Relaxed crystal structures

BiCdO2I (P4/mmm), relaxed in r2SCAN+rVV10:
{"group": "P4/mmm", "cell": {"a": 3.978, "c": 12.869}, "sites": [["I", "1a", 0, 0, 0], ["Cd", "2h", 0.5, 0.5, 0.1572], ["O", "4i", 0, 0.5, 0.2394], ["Bi", "2g", 0, 0, 0.3213], ["I", "1d", 0.5, 0.5, 0.5]]}

BiCdO2I (P4/nmm), relaxed in r2SCAN+rVV10:
{"group": "P4/nmm", "origin": 1, "cell": {"a": 4.143, "c": 12.307}, "sites": [["O", "2a", 0, 0, 0], ["O", "2b", 0, 0, 0.5], ["Bi", "2c", 0, 0.5, 0.0926], ["I", "2c", 0, 0.5, 0.7595], ["Cd", "2c", 0, 0.5, 0.4488]]}

BiCd3I3 (R3m), relaxed in r2SCAN+rVV10:
{"group": "R3m", "cell": {"a": 9.332, "c": 10.817}, "sites": [["Bi", "3a", 0, 0, 0.03], ["Cd", "9b", 0.272, 0.136, 0.8709], ["I", "9b", 0.6566, 0.8283, 0.274]]}
